Relaxed point defects in Na3BeZn2P3 (Cmcm)

Each is one defect in a periodic cell, named by the atoms that it adds and removes. Nearby atoms may have rearranged, and its site needn't be the most stable one. Unless it was free, the lattice is the bulk crystal's, which may come from another functional.

One P vacancy (Be6Na18P17Zn12, charge +3), loosely relaxed in r2SCAN:
53
Lattice="0 -6.7415 8.675 -5.8411 -3.3707 -8.675 5.8411 -3.3707 -8.675" pbc="T T T"
Na -0.006 -6.929 -12.942
P -1.837 -5.57 -10.984
P 1.829 -5.552 -11.011
Be -0.018 -4.487 -11.031
Zn 1.957 -7.861 -10.853
Zn -1.947 -7.871 -10.828
Zn -3.881 -4.494 -10.841
Zn 3.895 -4.508 -10.843
Be -0.02 -11.226 -10.736
P 0.012 -9.109 -10.743
Na 0.002 -6.623 -8.855
Be -0.004 -8.401 -6.521
P -1.903 -7.872 -6.517
P 1.908 -7.917 -6.512
Zn 1.928 -5.598 -6.498
Zn -1.93 -5.544 -6.501
P 4.051 -4.66 -6.493
P -4.069 -4.623 -6.5
P 0.011 -4.349 -6.538
Zn -3.423 -2.552 -6.513
Zn 3.458 -2.56 -6.528
Na -2.063 -10.046 -4.287
Na 2.049 -10.047 -4.28
Na -3.967 -6.755 -4.218
Na 3.958 -6.759 -4.227
Na 0.006 -6.65 -4.201
Na -1.795 -3.393 -4.174
Na 1.839 -3.416 -4.162
P 0.011 -9.109 -2.336
Zn -1.941 -7.866 -2.189
Zn 1.951 -7.863 -2.173
P -4.011 -8.92 -2.09
P 4 -8.945 -2.062
P -1.836 -5.565 -2.134
P 1.826 -5.551 -2.097
Be -0.016 -4.482 -2.101
P 0.015 -2.366 -2.113
Na 1.794 -10.175 -0.223
Na -1.771 -10.143 -0.211
Na -3.8 -6.673 -0.087
Na 0.001 -6.741 -0.074
Na 3.79 -6.681 -0.071
Na 1.916 -3.369 -0.051
Na -0.002 -0.168 -0.075
Na -1.91 -3.385 -0.037
Be 0.073 -8.997 2.17
P -1.754 -7.892 2.164
P 1.829 -7.831 2.176
Zn -1.912 -5.617 2.178
Zn 1.903 -5.56 2.175
P -0.025 -4.383 2.224
Be 0.011 -2.33 2.181
Na 0.004 -6.704 4.461

One P vacancy (Be6Na18P17Zn12, charge -3), relaxed in r2SCAN:
53
Lattice="0 -6.7415 8.675 -5.8411 -3.3707 -8.675 5.8411 -3.3707 -8.675" pbc="T T T"
Na 0.009 -6.732 -13.038
P 0.004 -9.09 -10.932
Zn -1.941 -7.849 -10.854
P 1.817 -5.506 -10.917
Zn -3.886 -4.476 -10.866
Be -0.028 -11.194 -10.845
P -1.831 -5.543 -10.84
Zn 3.895 -4.471 -10.821
Be -0.017 -4.443 -10.848
Zn 1.957 -7.832 -10.703
Na -1.917 -10.067 -8.658
Na -0.002 -13.447 -8.628
Na 1.928 -10.004 -8.634
Na -3.923 -6.72 -8.635
Na 3.882 -6.698 -8.534
Na 0.08 -6.604 -8.531
Na 1.941 -3.536 -8.499
P -0.005 -10.981 -6.507
Be -0.127 -8.8 -6.514
Zn 1.829 -7.917 -6.511
P -1.949 -7.848 -6.51
Zn -1.967 -5.508 -6.512
P 4.003 -4.559 -6.501
P -4.006 -4.429 -6.524
P 0.013 -4.396 -6.514
Na 3.88 -6.697 -4.472
Na 0.071 -6.608 -4.488
Na 1.942 -3.595 -4.534
Na -1.887 -10.053 -4.374
Na 1.921 -9.994 -4.382
Na -3.927 -6.685 -4.371
Na -1.879 -3.332 -4.38
Zn 1.959 -7.842 -2.307
P -1.822 -5.543 -2.253
P -4.017 -8.889 -2.167
Zn -1.93 -7.842 -2.196
Be -0.015 -4.456 -2.172
P 0.013 -2.345 -2.152
P 0.009 -9.088 -2.102
P 4.018 -8.917 -2.071
P 1.819 -5.511 -2.12
Na -0.007 -6.704 0.015
Na -1.866 -10.067 0.057
Be -0.011 -9.04 2.179
Zn 3.936 -8.983 2.175
Zn -3.874 -8.858 2.179
P -1.774 -7.856 2.171
P 1.84 -7.91 2.205
Zn 1.912 -5.607 2.179
Zn -1.92 -5.496 2.173
P 0.062 -4.302 2.17
Be 0.038 -2.158 2.171
Na -0.043 -6.672 4.307

One P vacancy (Be6Na18P17Zn12, charge -1), loosely relaxed in r2SCAN:
53
Lattice="0 -6.7415 8.675 -5.8411 -3.3707 -8.675 5.8411 -3.3707 -8.675" pbc="T T T"
Na 0.026 -6.749 -13.014
P -1.826 -5.557 -10.879
P 1.841 -5.524 -10.888
Zn -3.883 -4.493 -10.902
Be -0.006 -4.462 -10.87
Zn 3.912 -4.467 -10.903
Be -0.007 -11.209 -10.832
P 0.025 -9.088 -10.787
Zn -1.946 -7.858 -10.823
Zn 1.988 -7.845 -10.791
Na 1.89 -10.152 -8.707
Na -0.034 -6.652 -8.711
Na -5.829 -3.379 -8.652
Na -1.897 -10.091 -8.593
Na 1.927 -3.517 -8.576
Na -1.876 -3.368 -8.64
P 0.044 -11.023 -6.462
Zn -1.946 -5.569 -6.479
P -4.002 -4.499 -6.48
P 0.076 -4.511 -6.529
P -1.858 -7.902 -6.416
P 3.958 -4.679 -6.446
Be -0.027 -8.855 -6.296
Zn 1.892 -6.652 -6.342
Na 1.906 -3.584 -4.456
Na 1.967 -10.025 -4.376
Na -1.865 -3.361 -4.394
Na -1.932 -10.104 -4.334
Na -3.914 -6.723 -4.344
Na 4.059 -6.724 -4.287
Na -0.076 -6.653 -4.237
P -4.017 -8.917 -2.177
P 4.014 -8.912 -2.175
Zn -1.94 -7.868 -2.154
Zn 1.952 -7.845 -2.156
P -1.817 -5.561 -2.213
Be -0.011 -4.469 -2.167
P 0.021 -2.355 -2.216
P 0.017 -9.102 -2.139
P 1.827 -5.527 -2.074
Na -1.836 -3.207 -0.091
Na -0.03 -6.696 0.035
Na 1.87 -3.345 0.036
Zn -2.203 -5.332 1.684
Be 0.01 -9.059 2.127
P -1.812 -7.858 2.094
P 1.851 -7.932 2.148
Zn 3.896 -9.038 2.21
Zn -3.845 -8.936 2.182
Zn 1.908 -5.611 2.174
P -0.028 -4.343 2.159
Be 0.034 -2.238 2.196
Na -0.086 -6.676 4.2

One P vacancy (Be6Na18P17Zn12, charge -2, atomic moments summing to 0.2 μB), loosely relaxed in r2SCAN:
53
Lattice="0 -6.7415 8.675 -5.8411 -3.3707 -8.675 5.8411 -3.3707 -8.675" pbc="T T T"
Na -0.004 -6.717 -13.05
Be -0.014 -11.192 -10.853
P 0.013 -9.084 -10.882
P 1.828 -5.514 -10.875
Zn -3.876 -4.48 -10.869
Zn -1.937 -7.84 -10.847
Zn 1.958 -7.829 -10.797
P -1.821 -5.539 -10.849
Zn 3.902 -4.47 -10.824
Be -0.011 -4.447 -10.847
Na -1.928 -10.071 -8.654
Na 1.934 -10.042 -8.657
Na 0.003 -13.449 -8.632
Na -3.923 -6.711 -8.637
Na 3.913 -6.668 -8.545
Na 0.029 -6.586 -8.536
Na 1.926 -3.55 -8.484
P -0.01 -10.978 -6.511
Be -0.166 -8.813 -6.524
Zn 1.821 -7.923 -6.513
P -1.962 -7.843 -6.515
Zn -1.981 -5.497 -6.508
P 4.002 -4.562 -6.504
P -4.012 -4.418 -6.513
P 0.003 -4.398 -6.508
Na 3.913 -6.672 -4.453
Na 0.033 -6.59 -4.479
Na 1.937 -3.582 -4.538
Na -1.906 -10.063 -4.378
Na 1.93 -10.035 -4.362
Na -3.933 -6.692 -4.376
Na -1.871 -3.329 -4.384
P -4.009 -8.894 -2.173
Zn -1.931 -7.838 -2.196
Zn 1.96 -7.844 -2.198
P -1.824 -5.535 -2.203
Be -0.011 -4.451 -2.166
P 0.017 -2.342 -2.157
P 0.015 -9.085 -2.146
P 4.022 -8.909 -2.125
P 1.829 -5.521 -2.146
Na -0.002 -6.715 0.024
Na -1.865 -10.067 0.052
Be -0.004 -9.043 2.176
Zn 3.925 -8.988 2.173
Zn -3.876 -8.857 2.174
P -1.774 -7.861 2.171
P 1.842 -7.905 2.187
Zn 1.904 -5.607 2.175
Zn -1.892 -5.509 2.19
P 0.054 -4.295 2.173
Be 0.037 -2.148 2.171
Na -0.006 -6.7 4.311

One Be vacancy (Be5Na18P18Zn12, charge -2), loosely relaxed in r2SCAN:
53
Lattice="0 -6.7415 8.675 -5.8411 -3.3707 -8.675 5.8411 -3.3707 -8.675" pbc="T T T"
Na 0.002 -6.706 -13.063
P 0.012 -9.109 -10.875
Zn -1.947 -7.872 -10.854
Zn -3.881 -4.484 -10.868
Zn 3.884 -4.491 -10.878
Be -0.021 -11.218 -10.844
Zn 1.955 -7.862 -10.847
P -1.835 -5.566 -10.849
P 1.818 -5.545 -10.844
Be -0.022 -4.48 -10.83
Na 0.001 -13.454 -8.631
Na -3.89 -6.762 -8.637
Na 3.909 -6.745 -8.626
Na -1.922 -3.375 -8.62
Na 1.918 -3.374 -8.639
Na -1.771 -10.052 -8.521
Na 1.742 -10.031 -8.489
Na 0.007 -6.878 -8.535
P -0.023 -11.193 -6.502
P -1.825 -7.931 -6.509
P 1.881 -7.874 -6.509
Zn -1.969 -5.664 -6.505
Zn 1.992 -5.625 -6.503
P -3.984 -4.552 -6.509
P 4.042 -4.578 -6.506
P -0.006 -4.378 -6.51
Na -1.766 -10.043 -4.491
Na 1.739 -10.014 -4.525
Na 0.008 -6.877 -4.474
Na -3.892 -6.766 -4.385
Na 3.908 -6.761 -4.4
Na -1.913 -3.374 -4.396
Na 1.904 -3.379 -4.377
P -4.022 -8.911 -2.154
P 4.006 -8.932 -2.16
Zn 1.959 -7.857 -2.154
P -1.832 -5.562 -2.178
P 1.817 -5.543 -2.187
Be -0.022 -4.477 -2.195
P 0.009 -2.362 -2.189
P 0.01 -9.106 -2.128
Zn -1.954 -7.863 -2.144
Na 0.001 -6.714 0.048
Zn -3.935 -9.004 2.174
Be 0.02 -8.997 2.169
Zn 3.915 -9.028 2.173
P -1.83 -7.928 2.172
P 1.846 -7.913 2.172
Zn -1.963 -5.571 2.167
Zn 1.982 -5.574 2.166
P 0.006 -4.39 2.162
Be 0.045 -2.276 2.169
Na 0.001 -6.715 4.289

One Be vacancy (Be5Na18P18Zn12, charge -1, atomic moments summing to 0.6 μB), loosely relaxed in r2SCAN:
53
Lattice="0 -6.7415 8.675 -5.8411 -3.3707 -8.675 5.8411 -3.3707 -8.675" pbc="T T T"
Na 0.014 -6.721 -13.022
P 0.013 -9.108 -10.868
Zn -1.949 -7.873 -10.857
P -1.836 -5.568 -10.864
Zn -3.878 -4.483 -10.867
Zn 3.889 -4.495 -10.868
Be -0.022 -11.219 -10.842
Zn 1.956 -7.863 -10.848
P 1.821 -5.546 -10.841
Be -0.023 -4.484 -10.834
Na -1.914 -3.385 -8.653
Na 1.9 -3.373 -8.678
Na 1.808 -10.06 -8.577
Na -1.792 -10.034 -8.558
Na -0.012 -6.861 -8.58
P 0.016 -11.229 -6.502
P -1.829 -7.93 -6.51
P 1.927 -7.893 -6.506
Zn -1.983 -5.668 -6.508
Zn 1.928 -5.599 -6.501
P -4.006 -4.554 -6.508
P 4.017 -4.564 -6.508
P -0.025 -4.368 -6.51
Na -1.786 -10.028 -4.45
Na 1.807 -10.055 -4.43
Na -0.016 -6.865 -4.436
Na -3.894 -6.764 -4.355
Na 3.924 -6.757 -4.359
Na -1.905 -3.384 -4.362
Na 1.884 -3.368 -4.337
P -4.019 -8.911 -2.15
P 4.005 -8.935 -2.153
Zn 1.959 -7.855 -2.154
P -1.835 -5.567 -2.173
P 1.817 -5.544 -2.198
Be -0.023 -4.48 -2.193
P 0.013 -2.363 -2.185
P 0.013 -9.107 -2.137
Zn -1.951 -7.867 -2.146
Na -5.827 -10.095 0.005
Na 0.007 -6.713 0.012
Na -1.919 -3.376 0.004
Na 1.939 -3.386 0.006
Zn -3.88 -9.009 2.175
Be 0.018 -8.996 2.167
Zn 3.857 -8.985 2.176
P -1.824 -7.928 2.172
P 1.825 -7.9 2.169
Zn -1.931 -5.605 2.168
Zn 1.973 -5.557 2.167
P -0.005 -4.364 2.163
Be 0.018 -2.255 2.168
Na 0.013 -6.724 4.322

One Zn vacancy (Be6Na18P18Zn11, charge -2), loosely relaxed in r2SCAN:
53
Lattice="0 -6.7415 8.675 -5.8411 -3.3707 -8.675 5.8411 -3.3707 -8.675" pbc="T T T"
Na 0.002 -6.745 -17.314
Na -0.002 -6.742 -13.054
Zn -1.955 -7.885 -10.875
Zn 1.952 -7.868 -10.852
P -1.848 -5.571 -10.873
P 1.815 -5.552 -10.872
Zn -3.906 -4.487 -10.883
Be -0.024 -4.487 -10.888
Be -0.024 -11.22 -10.825
P 0.007 -9.112 -10.847
Zn 3.893 -4.517 -10.828
Na -1.906 -10.097 -8.635
Na 0.03 -6.766 -8.637
Na 1.889 -3.381 -8.649
P -0.008 -11.111 -6.509
Be 0.051 -8.95 -6.51
P -1.819 -7.944 -6.514
P 1.866 -7.919 -6.512
Zn 1.935 -5.653 -6.51
Zn -1.943 -5.63 -6.503
P 4.03 -4.569 -6.505
P -3.988 -4.538 -6.505
P 0.003 -4.388 -6.513
Na 2.098 -10.039 -4.527
Na 3.912 -6.935 -4.535
Na -1.908 -10.102 -4.387
Na -3.97 -6.76 -4.378
Na 0.041 -6.778 -4.388
Na 1.897 -3.384 -4.376
Na -1.901 -3.333 -4.395
P 0.008 -9.122 -2.192
P -4.025 -8.916 -2.168
Zn -1.945 -7.876 -2.168
P -1.837 -5.573 -2.196
Be -0.027 -4.485 -2.164
P 0.007 -2.378 -2.158
P 4 -8.945 -2.13
Zn 1.939 -7.866 -2.141
P 1.811 -5.554 -2.15
Na -1.901 -10.081 0.044
Na 1.876 -3.38 0.037
Na -3.74 -6.664 0.188
Na -0.177 -6.592 0.229
Na -1.925 -3.56 0.206
Zn -3.86 -8.987 2.172
Be -0.032 -9.02 2.167
Zn 3.88 -8.987 2.168
P -1.829 -7.948 2.164
P 1.824 -7.909 2.171
Zn 1.928 -5.57 2.17
P -0.007 -4.355 2.174
Be 0.075 -2.286 2.173
Na -0.183 -6.596 4.107

One Zn vacancy (Be6Na18P18Zn11, charge -1, atomic moments summing to 0.6 μB), loosely relaxed in r2SCAN:
53
Lattice="0 -6.7415 8.675 -5.8411 -3.3707 -8.675 5.8411 -3.3707 -8.675" pbc="T T T"
Na -0.011 -6.742 -13.017
P 0.009 -9.113 -10.859
Zn -1.955 -7.89 -10.875
Zn 1.953 -7.868 -10.852
P -1.845 -5.576 -10.872
P 1.815 -5.554 -10.88
Zn -3.901 -4.49 -10.879
Be -0.023 -4.487 -10.883
Be -0.023 -11.221 -10.829
Zn 3.889 -4.52 -10.827
Na -1.897 -10.095 -8.669
Na 0.027 -6.779 -8.666
Na 1.9 -3.391 -8.677
Na 5.833 -3.371 -8.678
P -0.022 -11.099 -6.511
Be 0.049 -8.942 -6.511
P -1.82 -7.921 -6.513
P 1.867 -7.923 -6.512
Zn 1.913 -5.653 -6.508
Zn -1.946 -5.62 -6.504
P -3.997 -4.549 -6.507
P 3.994 -4.543 -6.506
P -0.016 -4.372 -6.513
Na 2.052 -10.022 -4.472
Na 3.901 -6.925 -4.505
Na -1.896 -10.098 -4.352
Na 0.033 -6.78 -4.363
Na -3.943 -6.757 -4.337
Na -1.899 -3.357 -4.344
Na 1.9 -3.386 -4.342
P 0.012 -9.118 -2.18
P -4.025 -8.919 -2.165
Zn -1.945 -7.879 -2.167
P -1.837 -5.576 -2.184
Be -0.027 -4.485 -2.162
P 0.006 -2.375 -2.156
P 4.002 -8.949 -2.141
Zn 1.946 -7.867 -2.146
P 1.81 -5.556 -2.146
Na -1.902 -10.105 -0.001
Na 1.901 -3.364 -0.008
Na -3.78 -6.655 0.134
Na -0.113 -6.644 0.129
Na -1.937 -3.555 0.178
Zn -3.913 -8.957 2.17
Be 0.003 -9.003 2.168
Zn 3.882 -8.975 2.169
P -1.821 -7.981 2.166
P 1.829 -7.906 2.17
Zn 1.967 -5.598 2.166
P 0.063 -4.353 2.172
Be -0.022 -2.24 2.172
Na -0.118 -6.642 4.207

One interstitial P atom (Be6Na18P19Zn12, charge +1), relaxed in r2SCAN:
55
Lattice="0 -6.7415 8.675 -5.8411 -3.3707 -8.675 5.8411 -3.3707 -8.675" pbc="T T T"
Na -0.026 -6.806 -12.965
P 0.051 -9.173 -10.888
Zn 2.005 -7.928 -10.922
P 1.838 -5.609 -10.935
Zn 3.892 -4.556 -10.868
Be 0.014 -11.285 -10.839
Zn -1.915 -7.948 -10.814
Be -0.015 -4.542 -10.824
P -1.844 -5.654 -10.709
Zn -3.935 -4.605 -10.595
Na 0.14 -6.696 -8.806
Na 1.938 -3.412 -8.709
P -1.781 -7.96 -6.947
Be 0.283 -8.829 -6.793
P 2.075 -7.832 -6.826
Zn -1.93 -5.593 -6.563
Zn 2.034 -5.563 -6.619
P -3.99 -4.493 -6.527
P 4.091 -4.541 -6.549
P 0.036 -4.407 -6.505
P -0.135 -10.964 -6.367
P -0.941 -9.076 -5.174
Na 0.219 -6.642 -4.392
Na 1.943 -10.017 -4.298
Na -3.929 -6.808 -4.317
Na 3.985 -6.762 -4.348
Na 1.875 -3.496 -4.301
Na -1.888 -3.413 -4.34
Na -2.613 -10.701 -4.117
Zn -1.887 -8.022 -2.271
P -1.808 -5.695 -2.341
P 4.034 -8.997 -2.153
P 1.85 -5.617 -2.185
Be -0.016 -4.582 -2.205
P -4.008 -9.013 -2.07
Zn 1.98 -7.927 -2.142
P -0.007 -2.461 -2.146
P 0.083 -9.199 -2.005
Na -3.763 -6.758 -0.125
Na -0.002 -6.847 -0.078
Na 3.956 -6.829 -0.112
Na -1.853 -3.409 -0.069
Na -1.895 -10.083 0.033
Na 1.854 -3.482 -0.046
Na -0.028 -0.079 -0.028
Zn 1.966 -5.667 2.046
Zn 3.857 -9.007 2.109
P 1.82 -7.955 2.149
Zn -1.822 -5.625 2.135
Be 0.012 -9.036 2.182
P -1.807 -7.925 2.218
P 0.083 -4.362 2.204
Be 0.078 -2.249 2.154
Zn -3.891 -8.912 2.319
Na -0.014 -6.765 4.374

One interstitial P atom (Be6Na18P19Zn12, charge +3), loosely relaxed in r2SCAN:
55
Lattice="0 -6.7415 8.675 -5.8411 -3.3707 -8.675 5.8411 -3.3707 -8.675" pbc="T T T"
Be -0.014 -9.026 -13.647
Na -0.01 -6.318 -12.964
P -0.009 -9.106 -11.453
Be -0.037 -11.234 -11.075
Zn -1.971 -7.866 -11.068
Zn 1.938 -7.855 -11.058
P -1.861 -5.565 -10.866
Zn -3.912 -4.488 -10.868
P 1.805 -5.543 -10.841
Be -0.041 -4.472 -10.831
Zn 3.879 -4.496 -10.85
Na -0.012 -13.255 -8.873
Na 3.731 -6.82 -8.883
Na -0.021 -6.68 -8.759
P -0.015 -11.103 -6.635
Be 0.017 -8.992 -6.623
P -1.82 -7.925 -6.633
P 1.827 -7.901 -6.644
Zn -1.949 -5.632 -6.525
Zn 1.896 -5.616 -6.527
P -0.039 -4.339 -6.523
P -4.094 -4.589 -6.185
P 4.084 -4.593 -6.179
Na -1.911 -10.086 -4.345
Na 1.891 -10.098 -4.34
Na -3.544 -6.933 -4.294
Na 3.508 -6.941 -4.295
Na -0.02 -6.765 -4.342
Na -1.831 -3.298 -4.327
Na 1.785 -3.314 -4.313
P -0.004 -9.116 -2.183
P -4.032 -8.917 -2.24
P 3.978 -8.931 -2.183
Zn -1.943 -7.888 -2.159
P -1.862 -5.58 -2.215
P 1.802 -5.557 -2.238
Be -0.047 -4.48 -2.211
P -0.012 -2.365 -2.236
Zn 1.913 -7.874 -2.148
Na 2.053 -3.451 -0.217
Na -1.873 -10.08 -0.065
Na 1.838 -10.08 -0.063
Na -0.022 -6.794 -0.083
Na -3.904 -6.743 -0.124
Na 3.882 -6.729 -0.102
P -0.019 -2.181 1.439
Zn -3.917 -8.95 2.141
Be -0.004 -8.973 2.139
P -1.834 -7.914 2.087
P 1.803 -7.887 2.148
Zn -1.984 -5.593 2.111
Zn 1.968 -5.589 2.14
Zn 3.877 -8.93 2.158
P -0.008 -4.234 2.415
Na -0.026 -6.868 4.367

One interstitial P atom (Be6Na18P19Zn12, charge -3), relaxed in r2SCAN:
55
Lattice="0 -6.7415 8.675 -5.8411 -3.3707 -8.675 5.8411 -3.3707 -8.675" pbc="T T T"
Na 0.226 -6.498 -13.007
Zn -1.894 -7.895 -11.312
P 1.843 -5.555 -10.959
Be 0 -11.21 -10.87
Zn 1.95 -7.875 -10.877
Zn -3.835 -4.533 -10.886
Be -0.007 -4.5 -10.868
P 0.048 -9.132 -10.683
P -1.796 -5.567 -10.719
Zn 3.962 -4.536 -10.398
Na -1.919 -10.108 -8.683
Na 1.921 -10.114 -8.683
Na 0.018 -6.753 -8.689
Na -1.888 -3.401 -8.698
P 3.993 -4.546 -7.983
P 0.025 -4.4 -6.552
P -0.006 -11.155 -6.538
Be 0.045 -9.013 -6.512
P -1.815 -7.942 -6.458
P 1.881 -7.905 -6.533
Zn -1.974 -5.597 -6.505
Zn 2.245 -5.473 -6.544
Be 5.474 -5.396 -6.539
P -4.044 -4.527 -6.53
Zn 3.893 -2.579 -6.54
P 3.999 -4.555 -5.068
Na -1.897 -10.235 -4.426
Na -4.088 -6.667 -4.403
Na 0.125 -6.677 -4.418
Na 1.729 -3.325 -4.353
Na 2.01 -10.145 -4.316
Na 3.945 -7.06 -4.339
Na -1.902 -3.292 -4.329
P 0.034 -9.112 -2.256
P 4.048 -8.955 -2.305
P -3.992 -8.935 -2.254
Zn -1.927 -7.882 -2.271
P 0.06 -2.401 -2.325
Zn 1.998 -7.863 -2.191
P -1.815 -5.583 -2.247
Be 0.036 -4.512 -2.217
P 1.839 -5.575 -2.052
Na 1.721 -10.058 -0.095
Na -5.597 -9.874 -0.09
Na -1.891 -3.697 -0.096
Na 0.033 -6.749 -0.033
Na 1.885 -3.353 -0.038
Zn -3.858 -8.979 2.145
Be 0.043 -9.024 2.123
P -1.792 -7.957 2.085
P 1.864 -7.946 2.118
Zn -1.929 -5.657 2.141
P -0.036 -4.349 2.128
Zn 1.916 -5.617 2.164
Na -0.033 -6.832 4.343

One interstitial P atom (Be6Na18P19Zn12, charge +2, atomic moments summing to 0.5 μB), relaxed in r2SCAN:
55
Lattice="0 -6.7415 8.675 -5.8411 -3.3707 -8.675 5.8411 -3.3707 -8.675" pbc="T T T"
Be -0.094 -8.937 -13.804
Na -0.028 -6.31 -12.971
P -0.003 -9.11 -11.501
Zn -1.951 -7.873 -11.158
Be -0.04 -11.226 -11.059
Zn 1.927 -7.854 -11.032
P -1.853 -5.563 -10.855
Zn -3.919 -4.498 -10.862
Zn 3.885 -4.497 -10.881
P 1.806 -5.538 -10.842
Be -0.042 -4.466 -10.822
Na -3.585 -6.94 -8.972
Na 3.781 -6.713 -8.801
Na -0.016 -6.643 -8.713
P -0.063 -11.1 -6.623
Be 0.006 -8.986 -6.605
P -1.834 -7.923 -6.572
P 1.807 -7.87 -6.637
P -0.064 -4.339 -6.556
Zn -1.967 -5.618 -6.466
Zn 1.908 -5.565 -6.458
P -4.084 -4.581 -6.141
P 3.987 -4.54 -6.101
Na 1.879 -10.089 -4.355
Na -1.846 -3.311 -4.355
Na 1.787 -3.313 -4.364
Na -1.916 -10.079 -4.336
Na -3.611 -6.916 -4.28
Na 3.531 -6.928 -4.318
Na -0.029 -6.763 -4.338
P 1.805 -5.562 -2.261
P -0.015 -2.368 -2.312
P -0.009 -9.11 -2.178
P -4.042 -8.922 -2.189
P 3.981 -8.93 -2.181
Zn 1.915 -7.875 -2.153
P -1.867 -5.57 -2.173
Be -0.044 -4.479 -2.22
Zn -1.953 -7.88 -2.143
Na 5.754 -9.968 -0.095
Na -0.005 -6.763 -0.076
Na -3.929 -6.732 -0.099
Na 3.86 -6.747 -0.078
Na -1.895 -10.09 -0.048
Na 1.862 -10.099 -0.042
P 0.383 -2.407 1.244
Be -0.023 -8.971 2.115
Zn -3.951 -8.945 2.139
P -1.856 -7.906 2.07
P 1.786 -7.882 2.104
Zn -2.002 -5.573 2.097
Zn 3.83 -8.973 2.217
Zn 1.948 -5.599 2.181
P 0.004 -4.264 2.429
Na -0.023 -6.854 4.335

One interstitial Zn atom (Be6Na18P18Zn13, charge +1, atomic moments summing to 0.3 μB), loosely relaxed in r2SCAN:
55
Lattice="0 -6.7415 8.675 -5.8411 -3.3707 -8.675 5.8411 -3.3707 -8.675" pbc="T T T"
Na -0.01 -6.759 -13.005
Be 0.001 -11.245 -10.851
P 0.036 -9.137 -10.854
Zn -1.917 -7.907 -10.837
Zn 1.97 -7.892 -10.844
P -1.819 -5.587 -10.845
P 1.826 -5.561 -10.829
Zn -3.869 -4.508 -10.839
Be -0.009 -4.496 -10.847
Zn 3.913 -4.515 -10.827
Na -0.001 -13.437 -8.666
Na -1.876 -10.12 -8.674
Na 1.868 -10.143 -8.678
Na -0.001 -6.76 -8.659
Na -3.486 -6.522 -8.61
Na 3.505 -6.528 -8.592
Na -1.908 -3.376 -8.605
Na 1.9 -3.387 -8.633
P -0.027 -11.096 -6.513
Be -0.001 -8.985 -6.505
P -1.839 -7.906 -6.505
P 1.804 -7.882 -6.491
P -4.024 -4.523 -6.457
P 3.975 -4.534 -6.482
Zn -1.961 -5.588 -6.357
Zn 1.891 -5.575 -6.371
P -0.043 -4.348 -6.284
Na -1.92 -10.099 -4.353
Na 1.923 -10.113 -4.331
Na 0.007 -6.861 -4.323
Na -3.957 -6.756 -4.35
Na 3.933 -6.747 -4.35
Na -2.042 -3.301 -4.315
Na 2.035 -3.328 -4.313
Be 0.013 -4.506 -2.637
P 0.027 -9.126 -2.163
P 4.033 -8.96 -2.168
P -3.997 -8.936 -2.195
Zn -1.932 -7.884 -2.175
Zn 1.989 -7.883 -2.158
P -1.785 -5.554 -2.097
P 1.818 -5.551 -2.078
P 0.018 -2.424 -2.096
Zn 0.027 -4.501 -0.468
Na -0.003 -7.221 0.064
P -0.04 -4.35 1.88
Zn -2.01 -5.617 2.095
Zn 1.946 -5.61 2.075
Be -0.015 -2.2 2.079
Zn -3.929 -8.96 2.196
Zn 3.874 -8.963 2.178
P -1.85 -7.92 2.233
P 1.815 -7.907 2.213
Be -0.006 -8.992 2.315
Na -0.008 -6.743 4.345

P in place of one Na atom (Be6Na17P19Zn12, charge +2), relaxed in r2SCAN:
54
Lattice="0 -6.7415 8.675 -5.8411 -3.3707 -8.675 5.8411 -3.3707 -8.675" pbc="T T T"
Na -0.001 -6.746 -12.975
Be -0.081 -11.226 -10.9
P -0.034 -9.121 -10.859
Zn -1.986 -7.908 -10.913
Zn 1.916 -7.878 -10.853
P -1.869 -5.612 -10.877
Zn 3.892 -4.529 -10.869
P 1.806 -5.554 -10.805
Zn -3.87 -4.468 -10.814
Be -0.067 -4.572 -10.696
Na 1.769 -10.127 -8.728
Na -0.081 -6.874 -8.732
Na -1.855 -10.096 -8.632
P -0.08 -4.306 -6.815
Zn 1.985 -5.63 -6.718
P 1.813 -7.928 -6.559
Zn -2.042 -5.62 -6.565
P 4.005 -4.56 -6.57
Be 0.012 -9.002 -6.489
P 0.033 -11.102 -6.426
P -1.799 -7.914 -6.419
P -4.062 -4.577 -6.435
Na 3.856 -6.773 -4.377
Na -1.975 -3.404 -4.351
Na -1.985 -10.142 -4.296
Na 1.873 -10.12 -4.266
Na -3.963 -6.742 -4.308
Na -0.035 -6.716 -4.338
Na 1.986 -3.336 -4.337
P 1.769 -5.573 -2.285
P 0.014 -2.365 -2.282
P 3.942 -8.965 -2.202
P -4.087 -8.912 -2.218
P -1.853 -5.564 -2.172
Be -0.045 -4.47 -2.228
Zn -2.065 -7.846 -2.064
Zn 1.939 -7.851 -1.979
P -0.11 -9.142 -1.587
Na -1.85 -3.343 -0.103
Na 1.885 -3.336 -0.062
Na 2.175 -10.107 0.004
Na 0.099 -6.544 -0.013
Na 0.027 -0.048 -0.042
P -1.249 -9.76 0.291
P -1.755 -8.043 1.852
Zn -1.957 -5.583 1.969
Zn -3.92 -9.049 2.101
Zn 3.955 -8.991 2.191
Be 0.153 -8.944 2.151
P 1.928 -7.882 2.153
Zn 1.977 -5.581 2.206
P -0.009 -4.409 2.156
Be -0.021 -2.291 2.196
Na 0.047 -6.722 4.333
